Relaxed point defects in In7AlSb8 (F-43m)

Each is one defect in a periodic cell, named by the atoms that it adds and removes. Nearby atoms may have rearranged, and its site needn't be the most stable one. Unless it was free, the lattice is the bulk crystal's, which may come from another functional.

One Sb vacancy (Al4In28Sb31, charge +3), relaxed in r2SCAN:
63
Lattice="0 13.0132 0 -13.0132 0 0 0 0 13.0132" pbc="T T T"
In -9.745 3.271 0.012
In -6.532 6.488 0.019
Al -0.018 6.467 0.003
Al -6.551 12.998 0.004
In -12.693 0.326 0.308
In -3.574 9.444 0.332
Sb -8.082 1.581 1.572
Sb -11.439 4.932 1.571
Sb -4.892 4.88 1.635
Sb -8.144 8.124 1.637
Sb -1.531 8.052 1.618
Sb -4.976 11.479 1.621
Sb -1.692 1.65 1.66
Sb -11.363 11.33 1.661
In -9.746 0.027 3.263
In -12.993 3.268 3.262
In -6.526 3.26 3.257
In -9.761 6.486 3.258
In -3.285 6.498 3.278
In -6.531 9.731 3.286
In -0.017 9.767 3.305
In -3.259 12.995 3.301
Sb -11.442 1.576 4.934
Sb -4.895 1.629 4.88
Sb -8.076 4.94 4.932
Sb -1.632 4.878 4.869
Sb -11.388 8.122 4.88
Sb -8.143 11.389 4.878
Sb -1.576 11.444 4.942
Sb -4.95 8.068 4.95
In -6.521 0.004 6.491
Al -0.006 0.001 6.471
In -9.751 3.261 6.479
In -3.274 3.275 6.485
In -13.011 6.489 6.485
Al -6.516 6.499 6.518
In -9.746 9.742 6.491
In -3.254 9.763 6.454
Sb -1.516 1.624 8.043
Sb -11.398 11.503 8.046
Sb -8.121 1.647 8.117
Sb -11.368 4.892 8.113
Sb -4.932 4.937 8.079
Sb -8.078 8.085 8.08
Sb -1.683 8.103 8.108
Sb -4.907 11.334 8.114
In -3.56 0.345 9.444
In -12.678 9.456 9.442
In -9.699 0.001 9.748
In -6.508 3.276 9.748
In -0.001 3.316 9.747
In -9.741 6.505 9.745
In -3.245 6.454 9.772
In -6.559 9.77 9.774
Sb -11.353 1.663 11.312
Sb -4.919 8.095 11.338
Sb -8.134 4.882 11.384
Sb -1.572 4.928 11.444
Sb -8.088 11.443 11.444
Sb -4.971 1.598 11.502
Sb -11.419 8.045 11.498
In -3.257 3.299 13.005
In -9.721 9.759 13.003

One Sb vacancy (Al4In28Sb31, charge -3), loosely relaxed in r2SCAN:
63
Lattice="0 13.0132 0 -13.0132 0 0 0 0 13.0132" pbc="T T T"
Al -0.007 6.493 0.036
Al -6.52 13.006 0.037
In -3.219 3.232 0.101
In -9.789 9.798 0.096
Sb -1.474 1.432 1.382
Sb -11.593 11.542 1.375
Sb -8.122 1.565 1.59
Sb -11.451 4.893 1.592
Sb -1.55 8.131 1.564
Sb -4.883 11.463 1.566
Sb -4.857 4.93 1.679
Sb -8.094 8.164 1.681
In -3.2 0.109 3.183
In -0.081 3.158 3.174
In -6.522 3.27 3.247
In -9.745 6.49 3.248
In -12.907 9.812 3.182
In -9.869 12.946 3.167
In -3.206 6.598 3.273
In -6.428 9.815 3.275
Sb -11.47 1.552 4.917
Sb -4.868 1.66 4.894
Sb -1.59 4.918 4.871
Sb -11.358 8.145 4.893
Sb -8.108 11.436 4.868
Sb -1.551 11.463 4.885
Sb -8.068 4.943 4.967
Sb -4.886 8.135 5.012
In -9.777 3.237 6.495
In -3.231 3.32 6.503
Al -6.478 6.536 6.539
In -9.695 9.784 6.5
Al -0.012 13 6.521
In -6.47 0.034 6.573
In -12.984 6.546 6.574
In -3.173 9.843 6.578
Sb -1.577 1.62 8.054
Sb -4.912 4.973 8.123
Sb -8.041 8.105 8.12
Sb -11.395 11.434 8.055
Sb -8.181 1.622 8.194
Sb -11.394 4.835 8.191
Sb -1.53 8.252 8.264
Sb -4.761 11.491 8.264
In -6.535 3.295 9.778
In -9.723 6.484 9.775
In -3.215 6.566 9.805
In -6.448 9.801 9.8
In -9.883 0.055 9.87
In -12.96 3.134 9.869
In -3.106 0.154 9.989
In -12.869 9.906 9.986
Sb -4.996 1.651 11.505
Sb -8.176 4.844 11.47
Sb -1.571 4.916 11.458
Sb -11.367 8.019 11.501
Sb -4.763 8.253 11.471
Sb -8.098 11.444 11.457
In -1.116 11.897 11.541
Sb -11.776 1.242 11.648
In -2.945 10.071 12.887
In -9.92 3.096 12.961
In -6.465 6.56 13.006

One Sb vacancy (Al4In28Sb31, charge +1), relaxed in r2SCAN:
63
Lattice="0 13.0132 0 -13.0132 0 0 0 0 13.0132" pbc="T T T"
In -9.814 3.208 0.027
In -3.242 3.262 0.047
In -6.57 6.463 0.033
In -9.774 9.809 0.043
In -3.566 9.453 0.325
Sb -1.533 1.515 1.434
Sb -11.558 11.509 1.401
Sb -8.077 1.569 1.574
Sb -11.447 4.944 1.577
Sb -1.518 8.064 1.629
Sb -8.148 8.153 1.65
Sb -4.948 11.506 1.626
Sb -4.884 4.889 1.657
In -9.847 0.011 3.165
In -3.157 0.07 3.219
In -13.008 3.19 3.181
In -12.948 9.859 3.212
In -6.515 3.245 3.271
In -9.768 6.505 3.27
In -3.264 6.508 3.307
In -6.514 9.761 3.297
Sb -11.447 1.573 4.926
Sb -4.851 1.619 4.875
Sb -8.071 4.945 4.937
Sb -1.607 4.851 4.875
Sb -11.398 8.167 4.871
Sb -8.159 11.427 4.868
Sb -1.558 11.457 4.922
Sb -4.927 8.101 4.98
In -6.452 0.002 6.535
Al -0.006 0.012 6.501
In -9.75 3.265 6.485
In -3.26 3.258 6.531
In -13.008 6.542 6.514
Al -6.506 6.513 6.522
In -9.746 9.761 6.512
In -3.235 9.806 6.512
Sb -8.107 1.643 8.123
Sb -1.521 1.597 8.1
Sb -11.365 4.913 8.124
Sb -4.914 4.958 8.093
Sb -8.055 8.112 8.092
Sb -11.397 11.517 8.077
Sb -1.624 8.207 8.193
Sb -4.751 11.438 8.247
In -9.747 0.079 9.792
In -12.939 3.263 9.772
In -6.466 3.252 9.75
In -9.747 6.545 9.751
In -3.208 6.493 9.776
In -12.892 9.809 9.754
In -6.501 9.822 9.756
In -3.043 0.034 9.926
Sb -11.481 1.543 11.449
Sb -8.174 4.833 11.394
Sb -1.568 4.907 11.439
Sb -4.944 8.076 11.356
Sb -8.094 11.447 11.436
Sb -4.9 1.567 11.485
Sb -11.439 8.099 11.498
In -0.462 12.66 12.385
Al -0.024 6.482 12.997
Al -6.526 13.006 12.993

One Sb vacancy (Al4In28Sb31, charge -1), relaxed in r2SCAN:
63
Lattice="0 13.0132 0 -13.0132 0 0 0 0 13.0132" pbc="T T T"
In -3.227 3.226 0.032
Al -0.04 6.508 0.039
In -9.777 9.785 0.031
Al -6.509 12.981 0.039
Sb -1.561 1.41 1.405
Sb -11.601 11.449 1.4
Sb -8.093 1.584 1.565
Sb -11.437 4.926 1.564
Sb -4.867 4.883 1.645
Sb -8.121 8.142 1.641
Sb -1.595 8.09 1.581
Sb -4.929 11.425 1.581
In -9.868 0.002 3.133
In -0.007 3.156 3.137
In -3.264 0.039 3.204
In -12.983 9.759 3.202
In -6.519 3.263 3.259
In -9.759 6.507 3.256
In -3.235 6.527 3.27
In -6.491 9.784 3.27
Sb -11.455 1.565 4.916
Sb -4.871 1.648 4.903
Sb -1.605 4.844 4.858
Sb -11.376 8.15 4.903
Sb -8.176 11.417 4.854
Sb -1.569 11.452 4.888
Sb -8.073 4.95 4.952
Sb -4.927 8.091 4.965
In -6.499 0.019 6.533
In -9.758 3.261 6.497
In -3.245 3.282 6.538
In -12.997 6.515 6.536
Al -6.496 6.525 6.534
In -9.737 9.776 6.535
In -3.223 9.791 6.505
Al -0.014 13.01 6.485
Sb -1.515 1.608 8.08
Sb -4.906 4.977 8.12
Sb -8.044 8.115 8.12
Sb -11.41 11.508 8.078
Sb -8.155 1.628 8.174
Sb -11.39 4.859 8.178
Sb -1.595 8.229 8.219
Sb -4.783 11.422 8.219
In -6.479 3.26 9.754
In -9.753 6.536 9.755
In -3.239 6.566 9.823
In -6.449 9.78 9.82
In -3.02 0.001 9.871
In -9.836 0.089 9.866
In -12.935 3.18 9.867
In -13.003 9.983 9.862
Sb -8.138 4.875 11.423
Sb -1.569 4.924 11.445
Sb -8.091 11.452 11.443
Sb -4.901 1.533 11.473
Sb -11.48 8.113 11.476
Sb -4.727 8.291 11.494
Sb -11.646 1.373 11.621
In -0.806 12.21 12.341
In -2.909 10.111 12.944
In -9.843 3.176 12.967
In -6.436 6.566 12.989

One Sb vacancy (Al4In28Sb31, charge +2, atomic moments summing to 0.4 μB), relaxed in r2SCAN:
63
Lattice="0 13.0132 0 -13.0132 0 0 0 0 13.0132" pbc="T T T"
In -12.913 0.106 0.041
In -9.752 3.264 0.012
In -6.538 6.485 0.017
In -3.56 9.459 0.314
Sb -8.081 1.576 1.567
Sb -1.653 1.623 1.608
Sb -11.441 4.936 1.566
Sb -4.889 4.878 1.632
Sb -8.145 8.13 1.638
Sb -1.531 8.051 1.619
Sb -11.397 11.366 1.606
Sb -4.968 11.485 1.621
In -9.769 0.023 3.238
In -12.995 3.25 3.24
In -3.231 0.003 3.282
In -6.524 3.255 3.254
In -9.769 6.493 3.26
In -3.278 6.491 3.283
In -6.53 9.74 3.286
In -0.002 9.787 3.281
Sb -11.44 1.577 4.925
Sb -4.89 1.622 4.877
Sb -8.076 4.941 4.929
Sb -1.623 4.875 4.878
Sb -11.401 8.128 4.88
Sb -8.147 11.398 4.881
Sb -1.569 11.448 4.944
Sb -4.947 8.072 4.951
Al -13.007 0.01 6.486
In -6.5 0 6.512
In -9.753 3.263 6.48
In -3.274 3.26 6.496
Al -6.515 6.501 6.519
In -0.007 6.514 6.514
In -9.756 9.74 6.497
In -3.254 9.762 6.471
Sb -8.116 1.647 8.117
Sb -1.525 1.609 8.053
Sb -11.371 4.9 8.116
Sb -4.925 4.938 8.081
Sb -8.077 8.089 8.082
Sb -1.652 8.158 8.147
Sb -4.857 11.367 8.145
Sb -11.405 11.493 8.054
In -12.876 9.705 9.65
In -9.718 0.012 9.743
In -3.308 0.136 9.655
In -13.003 3.295 9.741
In -6.484 3.254 9.749
In -9.763 6.53 9.749
In -3.229 6.473 9.758
In -6.54 9.788 9.755
Sb -11.364 1.651 11.332
Sb -4.923 8.094 11.336
Sb -8.137 4.878 11.371
Sb -1.569 4.925 11.438
Sb -8.089 11.445 11.438
Sb -4.929 1.566 11.475
Sb -11.45 8.087 11.474
In -3.259 3.282 13.006
Al -0.01 6.482 13.003
In -9.736 9.759 13.005
Al -6.535 13.007 13.003

One Sb vacancy (Al4In28Sb31, charge -2, atomic moments summing to 0.5 μB), relaxed in r2SCAN:
63
Lattice="0 13.0132 0 -13.0132 0 0 0 0 13.0132" pbc="T T T"
Al -0.014 6.504 0.037
Al -6.513 13.002 0.037
In -3.213 3.235 0.075
In -9.785 9.807 0.074
Sb -1.491 1.398 1.349
Sb -11.623 11.527 1.348
Sb -8.11 1.576 1.58
Sb -11.44 4.908 1.58
Sb -1.56 8.11 1.591
Sb -4.906 11.457 1.588
Sb -4.861 4.914 1.665
Sb -8.104 8.158 1.663
In -0.048 3.144 3.143
In -9.876 12.971 3.142
In -3.205 0.093 3.185
In -12.925 9.813 3.186
In -6.521 3.273 3.253
In -9.744 6.497 3.252
In -3.218 6.564 3.281
In -6.456 9.802 3.278
Sb -11.46 1.558 4.916
Sb -4.866 1.653 4.892
Sb -1.595 4.873 4.864
Sb -11.365 8.15 4.892
Sb -8.147 11.421 4.864
Sb -1.553 11.465 4.89
Sb -8.068 4.949 4.965
Sb -4.901 8.121 4.995
In -6.488 0.028 6.547
In -9.769 3.248 6.499
In -3.242 3.301 6.522
In -12.989 6.529 6.548
Al -6.482 6.535 6.537
In -9.717 9.773 6.523
In -3.19 9.826 6.546
Al -0.009 13.009 6.51
Sb -1.543 1.622 8.072
Sb -4.904 4.981 8.124
Sb -8.036 8.112 8.125
Sb -11.393 11.475 8.071
Sb -8.169 1.625 8.186
Sb -11.392 4.848 8.187
Sb -1.551 8.249 8.244
Sb -4.767 11.465 8.244
In -6.51 3.287 9.764
In -9.728 6.504 9.764
In -3.213 6.57 9.81
In -6.447 9.803 9.81
In -9.862 0.08 9.881
In -3.064 0.092 9.938
In -12.938 3.155 9.881
In -12.921 9.951 9.936
Sb -4.953 1.612 11.496
Sb -8.164 4.85 11.457
Sb -1.563 4.926 11.455
Sb -11.403 8.062 11.495
Sb -4.754 8.262 11.474
Sb -8.091 11.454 11.454
Sb -11.732 1.285 11.653
In -1.074 11.939 11.832
In -9.899 3.118 12.958
In -6.458 6.56 12.995
In -2.975 10.04 12.96

One Al vacancy (Al3In28Sb32, charge -3), relaxed in r2SCAN:
63
Lattice="0 13.0132 0 -13.0132 0 0 0 0 13.0132" pbc="T T T"
In -0.001 -0.001 -0.001
In -6.51 6.503 0.003
Al -0.014 6.506 0.01
In -3.272 9.739 0.009
Al -6.505 12.996 0.009
Sb -8.08 1.572 1.556
Sb -1.636 1.624 1.636
Sb -11.438 4.93 1.556
Sb -4.877 4.878 1.65
Sb -1.602 8.054 1.602
Sb -11.389 11.376 1.634
Sb -4.957 11.408 1.602
Sb -8.134 8.135 1.651
In -9.746 0.003 3.258
In -13.006 3.263 3.26
In -6.593 3.293 3.286
In -9.715 6.414 3.285
In -0.007 9.739 3.267
In -3.27 13 3.269
In -3.347 6.594 3.351
In -6.413 9.66 3.352
Sb -11.444 1.563 4.943
Sb -4.886 1.648 4.884
Sb -1.65 4.875 4.879
Sb -11.36 8.123 4.882
Sb -8.132 11.361 4.878
Sb -7.932 5.075 5
Sb -1.601 11.408 4.953
Sb -5.146 7.86 5.152
In -9.682 3.331 6.366
In -3.348 9.663 6.414
In -0.002 6.504 6.508
In -6.509 13.011 6.51
Al -0.011 12.997 6.502
In -3.293 3.295 6.594
In -9.713 9.718 6.59
Sb -5.008 5.077 7.934
Sb -7.934 8.001 7.932
Sb -1.56 1.573 8.077
Sb -8.112 1.693 8.112
Sb -11.322 4.901 8.112
Sb -1.648 8.136 8.134
Sb -11.433 11.45 8.077
Sb -4.876 11.363 8.133
In -9.727 0.031 9.723
In -3.259 0.005 9.748
In -12.982 3.284 9.723
In -6.37 3.331 9.686
In -3.292 6.421 9.712
In -9.685 6.645 9.684
In -6.591 9.718 9.709
In -13.006 9.755 9.748
Sb -8.114 4.901 11.324
Sb -11.383 1.629 11.377
Sb -4.943 1.565 11.448
Sb -1.561 4.932 11.431
Sb -11.447 8.071 11.448
Sb -4.888 8.125 11.362
Sb -8.079 11.45 11.429
Sb -1.637 11.375 11.39
In -9.73 3.28 12.978
In -3.258 3.266 13.006
In -9.745 9.755 13.006

One In vacancy (Al4In27Sb32, charge -3), relaxed in r2SCAN:
63
Lattice="0 13.0132 0 -13.0132 0 0 0 0 13.0132" pbc="T T T"
Al -0.002 6.506 0.006
Al -6.506 13.01 0.006
In -3.177 3.185 0.073
In -9.83 9.839 0.071
Sb -1.381 1.467 1.383
Sb -11.545 11.632 1.387
Sb -8.094 1.574 1.571
Sb -11.438 4.919 1.572
Sb -4.859 4.88 1.623
Sb -1.545 8.139 1.551
Sb -8.136 8.156 1.622
Sb -4.871 11.466 1.55
In -3.137 0.126 3.145
In -12.881 9.87 3.146
In -6.509 3.25 3.24
In -0.07 3.185 3.176
In -9.76 6.502 3.242
In -3.219 6.549 3.223
In -6.462 9.792 3.222
In -9.825 12.942 3.179
Sb -11.451 1.562 4.916
Sb -4.859 1.621 4.868
Sb -8.086 4.924 4.94
Sb -1.617 4.879 4.862
Sb -11.39 8.15 4.87
Sb -4.932 8.079 4.932
Sb -8.13 11.393 4.862
Sb -1.543 11.465 4.877
In -6.514 0.017 6.518
In -9.779 3.235 6.51
In -3.233 3.252 6.516
In -12.998 6.498 6.521
Al -6.508 6.504 6.511
In -9.758 9.778 6.518
In -3.222 9.79 6.462
Al -0.002 13.009 6.511
Sb -1.566 1.571 8.1
Sb -4.937 4.925 8.091
Sb -8.085 8.074 8.093
Sb -1.624 8.152 8.136
Sb -11.44 11.445 8.1
Sb -4.859 11.391 8.134
Sb -8.188 1.594 8.189
Sb -11.42 4.826 8.19
In -6.509 3.234 9.78
In -9.778 6.503 9.781
In -3.237 6.498 9.768
In -6.509 9.775 9.766
In -0.073 9.834 9.827
In -3.176 12.94 9.829
In -9.901 0.075 9.906
In -12.937 3.11 9.904
Sb -8.186 4.825 11.422
Sb -1.566 4.915 11.444
Sb -4.864 8.147 11.399
Sb -8.094 11.445 11.442
Sb -4.913 1.561 11.452
Sb -11.451 8.099 11.452
Sb -1.382 11.628 11.546
Sb -11.726 1.287 11.731
In -9.902 3.112 12.942
In -3.139 9.87 12.889
In -6.519 6.497 13.003

One interstitial Sb atom (Al4In28Sb33, charge +1), loosely relaxed in r2SCAN:
65
Lattice="0 13.0132 0 -13.0132 0 0 0 0 13.0132" pbc="T T T"
In -9.859 3.149 0.05
In -3.512 9.494 0.265
Sb -8.084 1.571 1.584
Sb -1.593 1.643 1.599
Sb -4.848 4.767 1.585
Sb -11.435 4.925 1.585
Sb -1.466 8.038 1.603
Sb -8.239 8.161 1.581
Sb -11.366 11.414 1.6
Sb -4.967 11.538 1.604
Sb -5.522 7.484 2.337
In -3.226 0.058 3.238
In -12.949 9.78 3.238
In -9.796 0.049 3.255
In -12.957 3.214 3.254
In -6.521 3.242 3.269
In -9.761 6.489 3.266
In -2.939 6.372 3.359
In -6.635 10.067 3.361
Sb -4.901 1.602 4.889
Sb -8.072 4.937 4.921
Sb -11.404 8.106 4.887
Sb -1.523 11.484 4.87
Sb -11.456 1.552 4.978
Sb -1.54 4.699 5.043
Sb -8.31 11.468 5.043
Sb -4.93 8.077 5.076
In -6.513 0.012 6.546
In -9.751 3.256 6.474
In -12.995 6.496 6.546
In -3.15 9.858 6.498
Al -0.014 12.992 6.542
In -3.31 3.153 6.601
Al -6.545 6.463 6.551
In -9.855 9.697 6.6
Sb -1.592 1.506 8.143
Sb -8.153 1.631 8.131
Sb -11.375 4.854 8.129
Sb -4.932 4.925 8.099
Sb -8.083 8.075 8.1
Sb -1.606 8.163 8.121
Sb -11.501 11.415 8.144
Sb -4.846 11.401 8.122
In -9.785 0.006 9.745
In -13 3.222 9.743
In -6.482 3.214 9.733
In -9.795 6.524 9.733
In -3.227 6.518 9.717
In -6.491 9.78 9.717
In -0.076 9.781 9.852
In -3.226 12.934 9.851
Sb -8.312 4.695 11.286
Sb -4.951 8.059 11.329
Sb -11.465 1.543 11.406
Sb -4.915 1.573 11.432
Sb -1.508 4.979 11.378
Sb -11.435 8.092 11.431
Sb -8.028 11.499 11.38
Sb -1.818 11.191 11.564
In -6.666 6.341 12.755
In -3.135 3.233 12.887
In -9.777 9.872 12.887
Al -6.508 0.05 13.001
Al -12.955 6.498 12.999
In -0.102 12.906 12.988

One interstitial Sb atom (Al4In28Sb33, charge -1), loosely relaxed in r2SCAN:
65
Lattice="0 13.0132 0 -13.0132 0 0 0 0 13.0132" pbc="T T T"
In -0.004 0.033 0.036
In -9.82 3.326 0
In -3.283 3.269 0.005
In -6.506 6.552 0.04
In -3.276 9.817 0.025
Al -6.544 0.08 0.107
Al -0.117 6.526 0.099
Sb -8.17 1.605 1.582
Sb -1.646 1.658 1.649
Sb -11.48 4.982 1.612
Sb -1.665 8.118 1.604
Sb -8.162 8.165 1.644
Sb -11.412 11.389 1.649
Sb -4.957 11.483 1.607
Sb -4.886 4.892 1.653
In -6.526 3.188 3.192
In -0.068 9.764 3.242
In -9.798 0.002 3.294
In -3.259 0.013 3.273
In -12.997 3.254 3.278
In -9.762 6.519 3.298
In -3.232 6.495 3.274
In -6.488 9.75 3.268
Sb -4.875 1.657 4.883
Sb -8.053 4.851 4.859
Sb -1.601 4.893 4.909
Sb -4.854 8.104 4.918
Sb -11.428 8.211 4.875
Sb -8.096 11.411 4.894
Sb -1.578 11.483 4.931
Sb -11.474 1.571 4.981
Al -6.299 6.402 6.387
In -6.503 0.054 6.527
Al -0.115 0.078 6.543
In -9.785 3.291 6.513
In -3.256 3.289 6.529
In -12.982 6.534 6.531
In -3.203 9.784 6.504
In -9.779 9.869 6.519
Sb -8.647 7.109 7.073
Sb -1.655 1.608 8.108
Sb -4.88 4.936 8.128
Sb -4.821 11.446 8.109
Sb -11.555 11.554 8.061
Sb -8.162 1.645 8.155
Sb -11.451 4.852 8.212
Sb -1.599 8.168 8.16
Sb -8.835 9.19 9.186
In -3.256 0.025 9.811
In -0.07 3.234 9.781
In -6.497 3.253 9.764
In -9.756 6.498 9.812
In -3.194 6.514 9.782
In -12.963 9.774 9.809
In -9.774 12.992 9.784
In -6.316 9.912 9.878
Sb -11.408 1.643 11.398
Sb -8.095 4.9 11.41
Sb -4.832 8.129 11.425
Sb -1.617 11.405 11.415
Sb -4.963 1.573 11.483
Sb -1.587 4.928 11.487
Sb -11.556 8.004 11.559
Sb -8.058 11.547 11.556
In -9.802 9.771 12.983

One interstitial Sb atom (Al4In28Sb33, charge +2, atomic moments summing to 0.5 μB), loosely relaxed in r2SCAN:
65
Lattice="0 13.0132 0 -13.0132 0 0 0 0 13.0132" pbc="T T T"
Al -6.524 0.022 0.004
Al -12.985 6.483 0.004
In -3.284 9.722 0.044
In -0.038 12.973 0.026
In -9.855 3.15 0.09
Sb -8.08 1.561 1.604
Sb -1.635 1.64 1.625
Sb -4.873 4.828 1.618
Sb -11.445 4.926 1.601
Sb -1.534 8.039 1.607
Sb -8.178 8.134 1.616
Sb -11.371 11.372 1.622
Sb -4.967 11.474 1.606
Sb -5.215 7.792 1.956
In -9.804 0.03 3.259
In -3.247 0.018 3.258
In -12.975 3.207 3.261
In -6.549 3.253 3.294
In -9.753 6.458 3.291
In -12.989 9.759 3.259
In -2.991 6.329 3.422
In -6.679 10.018 3.419
Sb -4.907 1.603 4.882
Sb -11.402 8.1 4.882
Sb -1.539 11.467 4.894
Sb -11.465 1.544 4.969
Sb -8.105 4.904 4.966
Sb -4.941 8.068 4.971
Sb -1.535 4.688 5.068
Sb -8.321 11.472 5.066
In -9.784 3.224 6.512
Al -6.549 6.46 6.522
In -3.185 9.825 6.484
Al -0.016 12.991 6.536
In -6.51 0.014 6.556
In -3.331 3.154 6.607
In -12.994 6.501 6.556
In -9.853 9.675 6.607
Sb -1.587 1.523 8.126
Sb -8.16 1.614 8.147
Sb -11.394 4.849 8.146
Sb -4.954 4.925 8.098
Sb -8.081 8.055 8.1
Sb -1.642 8.141 8.127
Sb -11.484 11.419 8.125
Sb -4.869 11.366 8.128
In -6.497 3.204 9.741
In -9.803 6.51 9.74
In -3.25 6.489 9.74
In -6.516 9.755 9.743
In -0.007 3.221 9.763
In -0.025 9.739 9.794
In -9.787 12.998 9.762
In -3.27 12.983 9.794
Sb -8.33 4.678 11.29
Sb -11.436 1.57 11.407
Sb -1.531 4.961 11.401
Sb -4.928 8.076 11.386
Sb -1.667 11.342 11.428
Sb -8.046 11.475 11.402
Sb -4.933 1.569 11.455
Sb -11.439 8.074 11.453
In -6.7 6.307 12.768
In -3.174 3.247 12.917
In -9.762 9.833 12.916

One interstitial In atom (Al4In29Sb32, charge +3), relaxed in r2SCAN:
65
Lattice="0 13.0132 0 -13.0132 0 0 0 0 13.0132" pbc="T T T"
In -13.008 0.002 0.018
Al -6.491 0.006 0.025
In -9.775 3.236 0.004
Al -13.001 6.516 0.025
Sb -8.088 1.578 1.561
Sb -1.621 1.642 1.627
Sb -4.765 4.803 1.578
Sb -11.429 4.923 1.565
Sb -1.547 8.12 1.553
Sb -8.203 8.24 1.583
Sb -11.367 11.388 1.626
Sb -4.889 11.464 1.558
In -9.73 0.004 3.244
In -3.246 0.019 3.242
In -13.005 3.279 3.244
In -6.552 6.45 3.154
In -3.098 6.483 3.244
In -12.987 9.757 3.238
In -6.524 9.908 3.249
In -6.465 3.134 3.272
In -9.87 6.539 3.278
Sb -11.497 1.511 4.876
Sb -4.85 1.589 4.939
Sb -1.601 4.841 4.929
Sb -4.967 8.04 4.94
Sb -11.418 8.158 4.938
Sb -8.169 11.408 4.93
Sb -1.533 11.469 4.873
Sb -8.126 4.877 5.032
In -6.527 0.004 6.531
In -3.249 3.242 6.546
In -13.009 6.488 6.53
In -9.77 9.763 6.547
In -3.133 9.877 6.535
Al -0.007 13 6.524
In -9.921 3.088 6.572
Al -6.526 6.482 6.625
Sb -1.56 1.572 8.08
Sb -4.911 4.915 8.116
Sb -8.095 8.098 8.111
Sb -1.645 8.117 8.115
Sb -11.438 11.448 8.085
Sb -4.892 11.368 8.112
Sb -8.127 1.638 8.162
Sb -11.368 4.888 8.158
In -0.017 9.779 9.723
In -3.229 12.993 9.72
In -13.007 3.235 9.761
In -6.502 3.279 9.779
In -9.727 6.509 9.781
In -3.25 6.497 9.763
In -6.503 9.752 9.757
In -9.766 13.003 9.769
Sb -4.964 1.512 11.378
Sb -11.389 1.614 11.394
Sb -8.141 4.867 11.425
Sb -1.533 4.968 11.424
Sb -11.495 8.046 11.38
Sb -4.825 8.18 11.378
Sb -1.605 11.405 11.373
Sb -8.032 11.464 11.426
In -3.148 3.116 12.806
In -9.888 9.858 12.811
In -6.469 6.541 12.922
In -3.215 9.798 13.009

One interstitial In atom (Al4In29Sb32, charge +2, atomic moments summing to 0.6 μB), relaxed in r2SCAN:
65
Lattice="0 13.0132 0 -13.0132 0 0 0 0 13.0132" pbc="T T T"
In -9.771 3.238 0.008
Al 0.001 6.508 0.006
In -3.227 9.784 -0.001
Al -6.498 13.007 0.006
In 0.001 13.012 0.007
Sb -8.086 1.559 1.555
Sb -1.611 1.629 1.629
Sb -4.792 4.804 1.563
Sb -11.447 4.923 1.557
Sb -1.549 8.108 1.553
Sb -8.206 8.217 1.565
Sb -11.378 11.398 1.624
Sb -4.9 11.46 1.557
In -9.741 0.004 3.248
In -3.243 0.009 3.245
In -13.006 3.271 3.248
In -6.525 6.483 3.188
In -12.996 9.762 3.24
In -6.49 3.148 3.262
In -9.856 6.515 3.267
In -3.136 6.502 3.25
In -6.508 9.874 3.252
Sb -11.481 1.529 4.897
Sb -4.852 1.598 4.918
Sb -1.61 4.85 4.917
Sb -11.408 8.155 4.917
Sb -8.161 11.401 4.918
Sb -1.54 11.463 4.891
Sb -8.152 4.852 5.024
Sb -4.905 8.105 4.989
In -6.514 0.002 6.518
In -3.248 3.242 6.541
In -13.01 6.498 6.517
In -9.769 9.763 6.542
Al -0.006 13.002 6.515
In -9.893 3.117 6.584
Al -6.519 6.488 6.584
In -3.15 9.858 6.551
Sb -1.56 1.569 8.083
Sb -4.916 4.925 8.1
Sb -8.083 8.092 8.097
Sb -1.621 8.127 8.13
Sb -11.44 11.449 8.087
Sb -4.878 11.391 8.127
Sb -8.12 1.621 8.158
Sb -11.386 4.894 8.156
In -6.494 9.755 9.747
In -0.002 9.77 9.743
In -3.237 13.009 9.743
In -13.007 3.239 9.762
In -6.497 3.27 9.766
In -9.738 6.514 9.767
In -3.242 6.5 9.755
In -9.761 13.002 9.769
Sb -4.954 1.535 11.404
Sb -11.386 1.615 11.395
Sb -8.149 4.861 11.396
Sb -1.546 4.955 11.418
Sb -11.474 8.055 11.404
Sb -4.836 8.164 11.371
Sb -8.041 11.45 11.418
Sb -1.613 11.397 11.379
In -3.155 3.134 12.859
In -6.487 6.524 12.914
In -9.872 9.853 12.857

Sb in place of one Al atom (Al3In28Sb33, charge +1, atomic moments summing to 0.5 μB), relaxed in r2SCAN:
64
Lattice="0 13.0132 0 -13.0132 0 0 0 0 13.0132" pbc="T T T"
Al -0.008 6.493 0.007
In -3.247 9.762 0.003
Al -6.517 13.001 0.007
In -0.008 13.003 0.007
Sb -8.088 1.562 1.549
Sb -11.448 4.921 1.549
Sb -1.628 1.628 1.628
Sb -4.87 4.872 1.603
Sb -8.136 8.14 1.604
Sb -1.561 8.091 1.561
Sb -11.384 11.384 1.628
Sb -4.919 11.448 1.562
In -9.764 0.019 3.243
In -12.991 3.244 3.242
In -6.467 3.192 3.187
In -9.812 6.538 3.187
In -3.21 6.473 3.208
In -6.535 9.8 3.209
In 0 9.76 3.246
In -3.244 13.005 3.246
Sb -8.195 4.811 4.756
Sb -4.843 8.165 4.841
Sb -11.458 1.551 4.932
Sb -4.879 1.607 4.879
Sb -1.606 4.874 4.87
Sb -11.398 8.127 4.879
Sb -8.135 11.404 4.871
Sb -1.559 11.446 4.917
In -6.51 0 6.51
In -9.79 3.221 6.509
In -3.19 3.195 6.469
In -13.011 6.501 6.509
Sb -6.53 6.479 6.528
In -9.815 9.821 6.47
In -3.212 9.8 6.531
Al -0.008 13.002 6.516
Sb -8.131 1.628 8.13
Sb -1.55 1.563 8.088
Sb -11.382 4.88 8.13
Sb -1.607 8.14 8.134
Sb -4.87 11.404 8.134
Sb -11.449 11.46 8.089
Sb -4.759 4.812 8.197
Sb -8.197 8.252 8.198
In -9.761 0.003 9.76
In -3.243 0.019 9.764
In -13.005 3.248 9.76
In -6.512 3.221 9.789
In -9.789 6.498 9.789
In -3.188 6.539 9.814
In -12.993 9.767 9.765
In -6.469 9.821 9.815
Sb -11.394 1.615 11.392
Sb -8.132 4.878 11.383
Sb -1.548 4.92 11.447
Sb -4.879 8.128 11.4
Sb -1.629 11.384 11.384
Sb -8.09 11.46 11.447
Sb -4.934 1.551 11.458
Sb -11.459 8.076 11.457
In -9.763 3.248 13.006
In -3.242 3.243 12.988
In -6.51 6.5 13.01
In -9.767 9.768 12.99
